Relaxed point defects in NaGeSbTe3 (Cm)

Each is one defect in a periodic cell, named by the atoms that it adds and removes. Nearby atoms may have rearranged, and its site needn't be the most stable one. Unless it was free, the lattice is the bulk crystal's, which may come from another functional.

Te in place of one Na atom (Ge8Na7Sb8Te25, charge +3), loosely relaxed in r2SCAN+rVV10:
48
Lattice="-2.5647 -8.6188 5.6309 -2.5647 8.6188 5.6309 -12.0518 0 -5.798" pbc="T T T"
Sb -11.353 -2.255 -2.244
Sb -11.346 2.245 -2.242
Te -9.516 0.008 -1.053
Te -9.53 4.281 -0.957
Te -9.533 -4.275 -0.95
Na -14.523 -4.18 -0.275
Na -14.523 4.175 -0.271
Na -7.228 -2.072 -0.185
Na -7.226 2.069 -0.185
Te -0.213 -0.002 -0.065
Te -12.5 -6.371 0.956
Te -12.497 6.366 0.955
Te -5.085 -4.31 1.073
Te -12.323 -2.036 1.101
Te -5.004 -0.002 1.061
Te -12.311 2.033 1.107
Te -5.083 4.311 1.066
Ge -10.574 -4.205 1.548
Ge -10.395 -0.005 1.477
Ge -10.556 4.193 1.548
Ge -3.214 -2.227 1.68
Ge -3.219 2.212 1.677
Te -8.508 -6.492 2.642
Te -15.832 -4.248 2.556
Te -15.829 4.254 2.556
Te -8.518 6.507 2.642
Te -8.548 -2.194 2.652
Te -15.933 0.004 2.733
Te -1.272 0.006 2.747
Te -8.552 2.197 2.65
Sb -6.675 -4.315 3.388
Sb -6.674 4.31 3.377
Sb -13.831 -2.174 3.511
Sb -6.376 -0.004 3.484
Sb -13.809 2.162 3.522
Te -12.125 0 4.739
Te -4.819 2.128 4.748
Te -4.714 -6.352 4.771
Te -4.806 -2.11 4.754
Te -4.717 6.348 4.768
Na -9.813 -2.128 5.443
Na -9.812 2.125 5.441
Na -2.606 0.008 5.6
Te -7.694 0.002 6.714
Ge -13.322 -0.011 7.164
Ge -5.856 -2.114 7.266
Ge -5.863 2.111 7.264
Sb -9.2 -0.002 9.092

Te in place of one Na atom (Ge8Na7Sb8Te25, charge -1), loosely relaxed in r2SCAN+rVV10:
48
Lattice="-2.5647 -8.6188 5.6309 -2.5647 8.6188 5.6309 -12.0518 0 -5.798" pbc="T T T"
Te -13.191 -0.047 -3.22
Te -13.294 -4.194 -3.034
Sb -11.313 2.122 -2.265
Sb -11.525 -2.122 -1.851
Te -9.781 4.468 -0.965
Te -9.569 -4.361 -0.897
Te -9.578 0.18 -0.862
Na -7.377 -2.103 -0.277
Te -13.592 7.464 -0.323
Na -14.513 -4.4 -0.205
Na -14.516 4.445 -0.197
Na -7.381 2.289 -0.142
Te -12.53 -2.142 0.901
Te -12.332 -6.401 1.047
Te -5.28 -4.261 1.028
Te -12.486 2.153 1.048
Te -5.197 0.025 1.066
Ge -3.245 2.16 1.523
Ge -10.628 -4.337 1.601
Ge -3.451 -2.19 1.614
Ge -10.475 3.941 1.586
Te -12.035 6.444 1.615
Ge -10.603 -0.035 1.652
Te -8.497 -2.124 2.632
Te -8.509 6.57 2.574
Te -8.562 -6.308 2.728
Te -8.577 2.06 2.703
Sb -14.21 -1.982 3.371
Sb -14.003 2.195 3.44
Sb -6.638 -0.114 3.457
Sb -6.368 4.3 3.532
Sb -6.385 -4.448 3.622
Te -12.149 -0.033 4.625
Te -4.605 -6.522 4.731
Te -4.619 -2.166 4.685
Te -4.923 6.492 4.732
Te -4.755 2.325 4.792
Na -9.925 -2.21 5.339
Na -2.446 0.014 5.357
Na -9.936 2.127 5.47
Te -7.658 -4.301 6.615
Te -7.775 0.007 6.595
Ge -5.697 -2.265 7.152
Ge -12.811 0.059 7.228
Ge -6.046 2.153 7.184
Te -3.935 0.222 8.057
Te -3.948 -4.267 8.317
Sb -9.191 -0.029 8.992

Te in place of one Na atom (Ge8Na7Sb8Te25, charge +2, atomic moments summing to 0.6 μB), loosely relaxed in r2SCAN+rVV10:
48
Lattice="-2.5647 -8.6188 5.6309 -2.5647 8.6188 5.6309 -12.0518 0 -5.798" pbc="T T T"
Te -13.227 0.002 -3.117
Sb -11.264 -2.185 -2.217
Sb -11.253 2.175 -2.209
Te -9.558 0.004 -0.957
Te -9.519 -4.311 -0.94
Te -9.517 4.311 -0.944
Na -14.564 -4.346 -0.231
Na -7.243 -2.095 -0.18
Na -7.245 2.093 -0.175
Na -14.563 4.343 -0.231
Te -12.338 -6.389 1.028
Te -12.443 -2.158 1.022
Te -12.435 2.16 1.025
Te -12.328 6.381 1.034
Te -5.096 -4.273 1.091
Te -5.063 0 1.108
Te -5.094 4.277 1.093
Ge -10.61 -0.006 1.549
Ge -10.541 -4.262 1.563
Ge -3.251 -2.187 1.64
Ge -3.26 2.186 1.635
Ge -10.534 4.244 1.562
Te -15.85 -4.291 2.596
Te -8.585 -2.09 2.638
Te -8.582 2.097 2.646
Te -15.847 4.299 2.598
Te -8.539 6.446 2.647
Te -8.544 -6.435 2.653
Sb -6.642 -4.265 3.442
Sb -6.638 4.255 3.445
Sb -13.876 -2.207 3.451
Sb -6.523 -0.007 3.495
Sb -13.86 2.208 3.459
Te -12.05 0.001 4.638
Te -4.858 -6.33 4.705
Te -4.853 6.34 4.708
Te -4.789 -2.163 4.772
Te -4.793 2.167 4.771
Na -9.801 -2.118 5.455
Na -2.556 -0.001 5.521
Na -9.803 2.114 5.463
Te -7.656 0.001 6.73
Ge -13.068 -0.009 7.125
Ge -5.813 -2.199 7.288
Ge -5.83 2.191 7.282
Te -3.874 0.007 8.452
Sb -9.206 -0.002 9.054
Te -5.202 -0.003 11.123

Te in place of one Sb atom (Ge8Na8Sb7Te25, charge +1), relaxed in r2SCAN+rVV10:
48
Lattice="-2.5647 -8.6188 5.6309 -2.5647 8.6188 5.6309 -12.0518 0 -5.798" pbc="T T T"
Te -13.301 0.002 -3.045
Sb -11.348 -2.171 -2.244
Sb -11.332 2.157 -2.234
Te -9.579 0.002 -0.962
Te -9.541 -4.271 -0.941
Te -9.538 4.271 -0.939
Na -14.534 -4.311 -0.249
Na -7.28 -2.13 -0.195
Na -14.574 -0.004 -0.249
Na -7.273 2.129 -0.189
Na -14.535 4.308 -0.249
Te -12.408 -6.451 1.01
Te -12.409 6.452 1.012
Te -5.106 -4.288 1.113
Te -12.387 -2.145 1.071
Te -5.135 -0.01 1.134
Te -12.39 2.139 1.068
Te -5.111 4.284 1.115
Ge -10.578 -4.287 1.54
Ge -10.581 4.281 1.541
Ge -3.279 -2.095 1.624
Ge -10.541 0.001 1.564
Ge -3.297 2.069 1.626
Te -15.837 -0.003 2.586
Te -8.507 -6.476 2.655
Te -8.461 -2.109 2.67
Te -8.462 2.114 2.67
Te -8.504 6.482 2.653
Sb -13.916 -2.161 3.439
Sb -13.904 2.141 3.444
Sb -6.587 -4.286 3.493
Sb -6.595 4.29 3.49
Sb -6.501 -0.002 3.639
Te -12.078 0.004 4.693
Te -4.793 -6.524 4.777
Te -4.743 -2.201 4.809
Te -4.738 2.199 4.804
Te -4.79 6.524 4.77
Na -9.852 -2.205 5.412
Na -17.117 -0.002 5.393
Na -9.851 2.204 5.414
Te -7.71 0.002 6.513
Ge -13.137 0.006 7.16
Ge -5.85 -2.182 7.267
Ge -5.852 2.168 7.256
Te -3.821 -4.275 8.357
Te -3.816 4.274 8.36
Te -9.064 0.006 9.027

Te in place of one Sb atom (Ge8Na8Sb7Te25, charge +2, atomic moments summing to 0.6 μB), loosely relaxed in r2SCAN+rVV10:
48
Lattice="-2.5647 -8.6188 5.6309 -2.5647 8.6188 5.6309 -12.0518 0 -5.798" pbc="T T T"
Sb -11.544 -2.295 -2.336
Sb -11.386 2.139 -2.135
Te -9.819 -4.082 -0.867
Te -9.804 0.051 -0.907
Te -9.648 4.22 -0.847
Na -7.386 -2.164 -0.411
Na -14.379 -4.26 -0.182
Na -14.478 0.019 -0.15
Na -7.396 2.046 -0.213
Na -14.391 4.346 -0.191
Te -5.151 -0.13 0.864
Te -4.945 4.011 1.068
Te -12.318 -6.367 1.204
Ge -3.263 1.668 1.231
Te -12.374 2.174 1.24
Te -12.324 6.472 1.161
Te -12.367 -2.056 1.291
Ge -3.253 -2.25 1.398
Ge -10.481 -8.412 1.728
Ge -10.552 0.134 1.707
Ge -10.475 4.232 1.731
Ge -10.495 -4.044 1.771
Te -8.355 -2.043 2.58
Te -8.317 6.522 2.572
Te -8.398 -6.482 2.727
Te -1.503 0.116 2.699
Te -8.403 2.2 2.73
Sb -6.529 -4.133 3.402
Sb -6.481 4.335 3.427
Sb -14.034 2.033 3.548
Sb -14.104 -2.195 3.555
Sb -6.291 0.073 3.699
Te -4.531 -6.511 4.562
Te -4.577 6.504 4.63
Te -4.652 -2.177 4.791
Te -12.193 0.142 4.8
Te -4.681 2.188 4.916
Na -9.948 -2.255 5.234
Na -9.96 2.247 5.399
Na -16.96 0.014 5.521
Te -7.812 -0.08 6.317
Te -7.707 4.31 6.582
Ge -5.924 -2.383 7.189
Ge -6.197 1.911 7.159
Te -3.907 -4.161 8.308
Te -3.93 4.298 8.284
Te -3.845 -0.005 8.383
Te -8.971 0.002 9.101

Na in place of one Te atom (Ge8Na9Sb8Te23, charge +1), relaxed in r2SCAN+rVV10:
48
Lattice="-2.5647 -8.6188 5.6309 -2.5647 8.6188 5.6309 -12.0518 0 -5.798" pbc="T T T"
Sb -11.347 -2.056 -2.226
Sb -11.355 2.003 -2.23
Te -9.738 -4.242 -0.928
Te -9.739 4.222 -0.932
Te -9.738 -0.014 -0.846
Na -7.426 -2.177 -0.285
Na -14.478 0.025 -0.261
Na -7.429 2.164 -0.282
Na -14.464 -4.371 -0.094
Na -14.474 4.371 -0.095
Te -5.184 -0.003 0.63
Te -5.181 -4.182 0.97
Te -5.18 4.176 0.969
Te -12.321 -6.514 1.126
Te -12.465 -2.144 1.124
Te -12.449 2.173 1.138
Te -12.329 6.538 1.116
Ge -3.387 -2.043 1.438
Ge -3.38 2.027 1.445
Ge -10.667 -4.229 1.62
Ge -10.659 4.304 1.615
Ge -10.522 0.032 1.846
Te -8.487 -6.446 2.631
Te -1.373 -0.013 2.638
Te -8.525 2.138 2.647
Te -8.487 6.459 2.631
Te -8.52 -2.138 2.656
Te -1.387 -4.313 2.789
Te -1.384 4.274 2.788
Sb -14.058 -2.135 3.439
Sb -14.06 2.085 3.443
Sb -6.746 0.013 3.528
Sb -6.293 -4.288 3.633
Sb -6.294 4.326 3.628
Te -4.642 -6.444 4.717
Te -12.123 -0.01 4.663
Te -4.635 6.446 4.712
Te -4.629 -2.252 4.802
Te -4.639 2.258 4.79
Na -10.001 -2.311 5.358
Na -17.013 0.02 5.389
Na -9.991 2.295 5.352
Na -6.836 -0.016 6.812
Ge -5.726 -2.709 7.231
Ge -5.734 2.681 7.221
Ge -12.812 0.025 7.295
Te -3.875 -0.017 8.287
Sb -9.236 0.016 9.002

Na in place of one Te atom (Ge8Na9Sb8Te23, charge +3), loosely relaxed in r2SCAN+rVV10:
48
Lattice="-2.5647 -8.6188 5.6309 -2.5647 8.6188 5.6309 -12.0518 0 -5.798" pbc="T T T"
Sb -11.283 -2.187 -2.342
Sb -11.152 1.97 -2.234
Sb -4.668 0.224 -1.664
Te -9.631 -4.2 -0.98
Te -9.647 4.128 -0.973
Te -9.623 -0.066 -0.928
Na -7.294 -2.216 -0.366
Na -14.558 -4.352 -0.245
Na -14.502 4.332 -0.219
Na -7.399 2.076 -0.034
Te -12.398 6.553 0.918
Te -12.341 -6.394 0.974
Te -12.532 -2.066 0.96
Te -5.081 4.137 0.997
Te -12.388 2.257 1.061
Te -5.301 -0.13 1.226
Ge -10.737 -4.028 1.497
Ge -3.251 1.858 1.523
Ge -10.683 4.481 1.531
Ge -3.024 -2.322 1.649
Ge -10.53 0.278 1.702
Te -15.754 -0.048 2.438
Te -8.415 6.63 2.465
Te -8.501 -2.079 2.564
Te -1.384 -0.147 2.566
Te -8.666 2.224 2.744
Te -8.767 -6.397 2.752
Sb -14.065 -2.275 3.283
Sb -6.424 -4.115 3.432
Sb -13.789 1.869 3.502
Sb -6.223 4.481 3.588
Sb -6.911 0.17 3.651
Te -4.822 -6.511 4.626
Te -11.996 -0.074 4.648
Te -4.705 -2.258 4.679
Te -4.716 2.27 4.675
Te -4.582 6.465 4.751
Na -9.823 -2.47 5.278
Na -17.023 0.165 5.329
Na -2.486 0.123 5.414
Na -10.016 2.253 5.522
Te -7.736 4.324 6.522
Ge -5.704 -2.692 7.123
Ge -5.764 2.552 7.133
Ge -12.993 0.129 7.182
Na -6.854 -0.113 8.026
Te -3.913 -4.388 8.304
Te -3.929 4.197 8.313

Na in place of one Te atom (Ge8Na9Sb8Te23, charge -1), relaxed in r2SCAN+rVV10:
48
Lattice="-2.5647 -8.6188 5.6309 -2.5647 8.6188 5.6309 -12.0518 0 -5.798" pbc="T T T"
Te -13.219 -4.254 -2.952
Te -13.209 0.001 -3.002
Te -13.22 4.256 -2.951
Sb -11.129 -2.051 -2.07
Sb -11.128 2.053 -2.071
Te -9.452 -4.267 -1.018
Te -9.452 4.27 -1.018
Te -9.451 0.001 -0.913
Na -7.241 -2.186 -0.197
Na -7.241 2.188 -0.198
Te -12.56 -2.153 0.743
Te -12.56 2.155 0.743
Te -12.461 -6.509 0.754
Te -5.121 0.001 0.752
Te -12.462 6.509 0.754
Te -5.088 -4.119 1.177
Te -5.088 4.12 1.177
Ge -10.864 -4.315 1.329
Ge -10.864 4.316 1.329
Ge -10.949 0.001 1.452
Ge -3.207 -1.964 1.558
Ge -3.205 1.966 1.559
Te -8.592 -6.451 2.6
Te -8.565 -2.169 2.633
Te -15.726 0.001 2.641
Te -8.565 2.169 2.633
Te -8.593 6.451 2.601
Sb -13.832 -2.105 3.523
Sb -13.833 2.108 3.523
Sb -6.574 -4.268 3.632
Sb -6.894 0 3.621
Sb -6.573 4.268 3.631
Te -11.926 0.001 4.577
Te -4.741 -6.446 4.722
Te -4.742 6.447 4.722
Te -4.859 -2.251 4.931
Te -4.859 2.251 4.931
Na -9.767 -2.233 5.483
Na -2.665 -0.001 5.484
Na -9.768 2.235 5.482
Na -2.598 -4.35 5.589
Na -2.6 4.348 5.586
Ge -13.225 0 6.981
Na -6.593 0.001 6.952
Ge -5.66 -2.758 7.484
Ge -5.659 2.759 7.485
Sb -9.336 0 8.983
Na -5.164 0 11.146

Na in place of one Te atom (Ge8Na9Sb8Te23, charge -3), relaxed in r2SCAN+rVV10:
48
Lattice="-2.5647 -8.6188 5.6309 -2.5647 8.6188 5.6309 -12.0518 0 -5.798" pbc="T T T"
Te -13.116 -0.004 -2.88
Sb -10.814 -1.479 -1.935
Sb -10.82 1.49 -1.946
Na -7.79 0.001 -1.632
Te -9.501 -4.332 -0.943
Te -9.5 4.332 -0.943
Na -0.084 -0.001 -0.033
Na -7.184 -2.677 0.084
Na -7.186 2.676 0.085
Te -5.558 0 0.798
Te -12.48 -6.523 0.861
Te -12.623 -2.201 0.892
Te -12.621 2.2 0.889
Te -12.479 6.523 0.862
Te -5.025 -4.373 1.15
Te -5.024 4.372 1.148
Ge -10.999 -0.003 1.24
Ge -10.647 -4.388 1.475
Ge -3.683 -2.001 1.452
Ge -3.681 1.998 1.453
Ge -10.646 4.387 1.475
Te -8.618 -6.349 2.798
Te -8.547 -2.135 2.784
Te -8.546 2.135 2.784
Te -8.619 6.349 2.798
Sb -13.982 2.277 3.446
Sb -13.984 -2.275 3.45
Sb -6.656 0.001 3.731
Sb -6.663 -4.22 3.765
Sb -6.665 4.222 3.772
Te -11.916 0 4.323
Te -4.859 -6.524 4.745
Te -4.671 -2.159 4.692
Te -4.673 2.16 4.693
Te -4.858 6.524 4.746
Na -2.579 -4.397 5.445
Na -2.579 4.397 5.445
Na -9.873 -2.078 5.6
Na -2.602 0 5.622
Na -9.872 2.08 5.6
Te -7.691 -0.001 6.61
Ge -13.242 -0.001 6.68
Ge -5.639 -2.164 7.254
Ge -5.642 2.164 7.255
Te -3.816 -4.265 8.301
Te -3.817 4.262 8.301
Te -3.872 0.002 8.448
Sb -9.134 -0.001 9.214

Na in place of one Te atom (Ge8Na9Sb8Te23, charge +2, atomic moments summing to 0.5 μB), relaxed in r2SCAN+rVV10:
48
Lattice="-2.5647 -8.6188 5.6309 -2.5647 8.6188 5.6309 -12.0518 0 -5.798" pbc="T T T"
Sb -11.322 -2.099 -2.235
Sb -11.312 1.979 -2.236
Te -9.701 -4.185 -0.921
Te -9.693 -0.02 -0.858
Te -9.72 4.155 -0.918
Na -7.363 -2.167 -0.258
Na -14.482 0.049 -0.328
Na -7.39 2.154 -0.22
Na -14.497 -4.345 -0.141
Na -14.502 4.344 -0.131
Te -5.141 -0.009 0.629
Te -5.179 -4.199 0.971
Te -5.159 4.174 0.979
Te -12.418 6.507 1.042
Te -12.368 -6.459 1.065
Te -12.513 -2.124 1.091
Te -12.454 2.161 1.129
Ge -3.248 2.018 1.433
Ge -3.276 -2.1 1.454
Ge -10.756 -4.155 1.58
Ge -10.763 4.344 1.585
Ge -10.548 0.125 1.805
Te -15.79 -0.037 2.5
Te -8.6 -6.431 2.64
Te -1.393 -0.033 2.588
Te -8.574 6.472 2.602
Te -8.535 -2.148 2.661
Te -8.587 2.119 2.674
Te -1.359 -4.311 2.779
Te -1.36 4.227 2.784
Sb -6.76 0.012 3.296
Sb -14.007 -2.201 3.461
Sb -13.977 2.041 3.5
Sb -6.273 -4.249 3.642
Sb -6.239 4.359 3.64
Te -4.607 -6.439 4.663
Te -12.084 -0.026 4.687
Te -4.593 6.442 4.683
Te -4.699 -2.196 4.804
Te -4.73 2.218 4.781
Na -9.974 -2.371 5.364
Na -17.005 0.047 5.353
Na -9.988 2.333 5.407
Ge -5.711 -2.76 7.242
Ge -5.732 2.708 7.231
Ge -12.903 0.078 7.286
Na -6.726 -0.034 7.373
Sb -9.46 0.037 8.984

Na in place of one Te atom (Ge8Na9Sb8Te23, charge -2, atomic moments summing to 0.5 μB), relaxed in r2SCAN+rVV10:
48
Lattice="-2.5647 -8.6188 5.6309 -2.5647 8.6188 5.6309 -12.0518 0 -5.798" pbc="T T T"
Te -13.196 0.001 -2.989
Sb -11.161 -2.053 -2.071
Sb -11.162 2.054 -2.072
Te -9.446 -4.271 -1.004
Te -9.446 4.272 -1.004
Te -9.445 0.001 -0.916
Na -7.246 -2.189 -0.181
Na -7.245 2.19 -0.182
Te -12.552 -2.149 0.747
Te -5.137 0 0.74
Te -12.552 2.151 0.746
Te -12.464 -6.497 0.76
Te -12.464 6.497 0.761
Te -5.1 -4.129 1.108
Te -5.1 4.131 1.108
Ge -10.858 -4.304 1.336
Ge -10.857 4.304 1.336
Ge -3.262 -1.993 1.513
Ge -10.905 0.001 1.454
Ge -3.262 1.994 1.513
Te -8.606 -6.455 2.616
Te -15.717 0.002 2.646
Te -8.606 6.455 2.616
Te -15.767 -4.351 2.656
Te -8.564 -2.181 2.664
Te -8.564 2.182 2.664
Te -15.767 4.352 2.656
Sb -13.824 -2.107 3.536
Sb -13.824 2.108 3.535
Sb -6.893 0 3.617
Sb -6.597 -4.306 3.753
Sb -6.596 4.306 3.753
Te -11.918 0 4.604
Te -4.721 -6.48 4.718
Te -4.721 6.481 4.718
Te -4.823 -2.248 4.902
Te -4.824 2.249 4.902
Na -2.601 -4.354 5.549
Na -9.759 -2.247 5.503
Na -2.664 0.002 5.49
Na -9.759 2.247 5.503
Na -2.602 4.355 5.549
Ge -13.23 0 6.998
Na -6.56 0 6.951
Ge -5.679 -2.771 7.428
Ge -5.68 2.772 7.429
Sb -9.34 0 8.955
Na -5.144 0 11.161

Na in place of one Te atom (Ge8Na9Sb8Te23, charge -4, atomic moments summing to 0.5 μB), relaxed in r2SCAN+rVV10:
48
Lattice="-2.5647 -8.6188 5.6309 -2.5647 8.6188 5.6309 -12.0518 0 -5.798" pbc="T T T"
Te -12.89 -0.001 -2.81
Sb -10.698 -1.532 -1.76
Sb -10.702 1.554 -1.778
Na -7.774 0.002 -1.669
Te -9.489 -4.435 -0.931
Te -9.485 4.437 -0.93
Na -14.588 0.001 -0.201
Na -7.255 -2.663 0.062
Na -7.253 2.663 0.063
Te -12.511 -6.504 0.844
Te -12.555 -2.194 0.839
Te -5.586 0 0.792
Te -12.547 2.192 0.828
Te -12.51 6.5 0.853
Te -5.082 -4.388 1.077
Te -5.08 4.387 1.077
Ge -10.977 -0.006 1.29
Ge -3.725 -2.044 1.446
Ge -3.724 2.042 1.446
Ge -10.679 -4.432 1.452
Ge -10.677 4.425 1.452
Te -8.576 -6.364 2.823
Te -8.524 -2.146 2.807
Te -8.524 2.143 2.807
Te -8.577 6.366 2.823
Sb -14.052 2.266 3.443
Sb -14.058 -2.263 3.45
Sb -6.668 -0.001 3.728
Sb -6.615 -4.227 3.761
Sb -6.618 4.228 3.761
Te -12.003 0 4.323
Te -4.643 -2.147 4.688
Te -4.645 2.148 4.688
Te -4.834 -6.524 4.777
Te -4.836 6.521 4.776
Na -2.556 -4.367 5.441
Na -2.555 4.367 5.441
Na -9.92 -2.017 5.593
Na -9.921 2.018 5.593
Te -7.718 -0.001 6.602
Ge -13.333 -0.001 6.69
Ge -5.664 -2.191 7.231
Ge -5.665 2.194 7.231
Te -3.862 -4.289 8.271
Te -3.862 4.29 8.27
Te -3.918 0.001 8.41
Sb -9.133 -0.001 9.227
Na -5.194 -0.005 11.224

Na in place of one Sb atom (Ge8Na9Sb7Te24, charge -2), relaxed in r2SCAN+rVV10:
48
Lattice="-2.5647 -8.6188 5.6309 -2.5647 8.6188 5.6309 -12.0518 0 -5.798" pbc="T T T"
Sb -11.468 -2.144 -2.108
Sb -11.47 2.161 -2.112
Te -9.681 -4.407 -0.867
Te -9.68 4.406 -0.871
Te -9.653 0.003 -0.81
Na -7.415 -2.171 -0.25
Na -14.404 -0.003 -0.181
Na -7.418 2.175 -0.248
Na -14.431 -4.402 -0.116
Na -14.431 4.392 -0.116
Te -5.202 -0.001 0.862
Te -12.429 -2.167 1.132
Te -12.43 2.158 1.136
Te -12.321 -6.548 1.267
Te -12.32 6.531 1.272
Ge -3.412 -2.193 1.401
Ge -3.415 2.204 1.403
Ge -10.442 -4.493 1.755
Ge -10.504 -0.008 1.771
Ge -10.439 4.47 1.751
Te -8.493 -6.387 2.664
Te -8.469 -2.139 2.69
Te -1.279 -0.001 2.663
Te -8.47 2.126 2.692
Te -8.492 6.376 2.66
Te -1.35 -4.264 2.753
Te -1.353 4.269 2.75
Sb -14.066 -2.157 3.374
Sb -14.066 2.177 3.378
Sb -6.621 -0.006 3.501
Sb -6.241 -4.347 3.554
Sb -6.242 4.338 3.554
Te -4.614 -6.468 4.69
Te -4.528 -2.212 4.679
Te -4.529 2.205 4.676
Te -4.612 6.461 4.689
Te -12.265 0.002 4.754
Na -9.976 -2.088 5.387
Na -16.939 -0.007 5.423
Na -9.974 2.094 5.396
Te -7.68 0.001 6.4
Te -7.761 -4.287 6.494
Te -7.759 4.289 6.496
Ge -5.902 -2.117 7
Ge -5.905 2.125 6.996
Ge -12.788 -0.013 7.427
Te -4.001 0.001 8.275
Na -9.099 -0.006 9.184

Na in place of one Sb atom (Ge8Na9Sb7Te24, charge -3, atomic moments summing to 0.5 μB), relaxed in r2SCAN+rVV10:
48
Lattice="-2.5647 -8.6188 5.6309 -2.5647 8.6188 5.6309 -12.0518 0 -5.798" pbc="T T T"
Sb -11.461 -2.137 -2.112
Sb -11.464 2.156 -2.115
Te -9.658 -4.396 -0.861
Te -9.656 4.398 -0.863
Te -9.631 0.003 -0.814
Na -7.393 -2.181 -0.224
Na -14.445 -0.002 -0.182
Na -7.395 2.188 -0.222
Na -14.468 -4.394 -0.127
Na -14.468 4.383 -0.127
Te -5.192 -0.001 0.87
Te -12.446 -2.166 1.12
Te -12.443 2.158 1.12
Te -12.338 -6.546 1.252
Te -12.335 6.529 1.254
Ge -3.386 -2.225 1.388
Ge -3.385 2.231 1.39
Ge -10.424 4.467 1.75
Ge -10.427 -4.491 1.75
Ge -10.494 -0.009 1.762
Te -8.499 -6.396 2.668
Te -8.47 -2.132 2.695
Te -1.276 0.002 2.697
Te -8.471 2.122 2.695
Te -8.499 6.383 2.669
Te -1.34 -4.268 2.759
Te -1.342 4.274 2.758
Sb -14.063 -2.144 3.37
Sb -14.062 2.162 3.371
Sb -6.561 -0.006 3.53
Sb -6.323 -4.33 3.589
Sb -6.322 4.317 3.59
Te -4.614 -6.447 4.68
Te -4.559 -2.187 4.685
Te -4.558 2.18 4.685
Te -4.613 6.44 4.678
Te -12.229 0.001 4.752
Na -9.945 -2.123 5.414
Na -17.011 -0.009 5.438
Na -9.943 2.131 5.411
Te -7.707 -4.295 6.4
Te -7.699 0 6.403
Te -7.708 4.295 6.4
Ge -5.929 -2.155 7.006
Ge -5.93 2.16 7.006
Ge -12.816 -0.014 7.406
Te -3.975 0.002 8.311
Na -9.063 -0.004 9.196

Na in place of one Ge atom (Ge7Na9Sb8Te24, charge -1), loosely relaxed in r2SCAN+rVV10:
48
Lattice="-2.5647 -8.6188 5.6309 -2.5647 8.6188 5.6309 -12.0518 0 -5.798" pbc="T T T"
Na -8.003 -0.007 -3.817
Te -13.239 -0.006 -3.102
Sb -11.271 -2.174 -2.31
Sb -11.278 2.204 -2.305
Te -9.505 -4.285 -0.983
Te -9.552 -0.009 -0.974
Te -9.498 4.274 -0.988
Na -7.278 -2.112 -0.158
Na -7.279 2.114 -0.159
Te -12.485 -6.388 0.886
Te -12.482 6.374 0.891
Te -12.466 -2.128 0.952
Te -12.458 2.117 0.957
Te -5.119 -4.305 1.109
Te -5.117 4.312 1.102
Te -5.116 0.002 1.153
Ge -10.736 -4.293 1.433
Ge -10.723 4.281 1.429
Ge -3.257 -2.163 1.683
Ge -3.249 2.207 1.686
Ge -10.64 -0.006 1.79
Te -15.894 -4.284 2.644
Te -15.789 -0.003 2.555
Te -15.89 4.278 2.647
Te -8.503 -6.424 2.679
Te -8.538 -2.181 2.666
Te -8.541 2.14 2.665
Te -8.509 6.397 2.677
Sb -13.828 -2.114 3.422
Sb -13.827 2.153 3.417
Sb -6.721 -0.019 3.462
Sb -6.451 -4.348 3.593
Sb -6.455 4.326 3.588
Te -11.956 -0.004 4.479
Te -4.792 -6.499 4.802
Te -4.728 -2.161 4.779
Te -4.731 2.151 4.781
Te -4.794 6.477 4.803
Na -17.091 -0.01 5.335
Na -9.83 -2.149 5.47
Na -2.502 -0.004 5.489
Na -9.828 2.152 5.47
Na -2.581 -4.333 5.607
Na -2.573 4.321 5.605
Te -7.656 0.001 6.734
Ge -5.771 -2.187 7.258
Ge -5.775 2.231 7.26
Sb -9.233 -0.016 9.056

Sb in place of one Te atom (Ge8Na8Sb9Te23, charge -1), loosely relaxed in r2SCAN+rVV10:
48
Lattice="-2.5647 -8.6188 5.6309 -2.5647 8.6188 5.6309 -12.0518 0 -5.798" pbc="T T T"
Te -13.216 0.018 -3.001
Sb -10.912 -2.005 -2.172
Sb -10.902 2.03 -2.175
Te -9.352 -4.227 -0.983
Te -9.347 4.235 -0.983
Sb -9.343 0.009 -0.906
Na -7.017 -2.139 -0.068
Na -7.017 2.147 -0.065
Te -12.41 -6.516 0.803
Te -12.632 -2.189 0.806
Te -12.618 2.175 0.809
Te -12.413 6.493 0.808
Te -5.067 -4.246 1.281
Ge -10.978 -0.025 1.346
Te -5.073 4.268 1.278
Ge -10.632 -4.34 1.399
Te -4.939 0.01 1.374
Ge -10.618 4.25 1.405
Ge -3.026 -2.045 1.815
Ge -3.02 2.088 1.82
Te -8.728 -6.411 2.581
Te -15.83 -4.188 2.551
Te -8.61 -2.125 2.596
Te -15.77 0.015 2.631
Te -8.628 2.124 2.588
Te -15.813 4.223 2.557
Te -8.72 6.413 2.587
Sb -13.851 -2.149 3.37
Sb -13.847 2.182 3.372
Sb -6.837 -4.306 3.471
Sb -6.832 4.247 3.477
Sb -6.596 -0.044 3.691
Te -11.866 -0.007 4.479
Te -4.961 -6.551 4.806
Te -4.961 6.546 4.801
Te -4.929 -2.204 4.872
Te -4.93 2.206 4.868
Na -2.679 -4.431 5.434
Na -2.684 4.382 5.434
Na -9.682 -2.157 5.533
Na -2.718 -0.014 5.468
Na -9.69 2.169 5.528
Te -7.706 0.018 6.811
Ge -13.144 -0.043 6.861
Ge -5.771 -2.26 7.474
Ge -5.756 2.299 7.47
Sb -9.263 -0.033 9.091
Na -5.227 -0.018 11.146
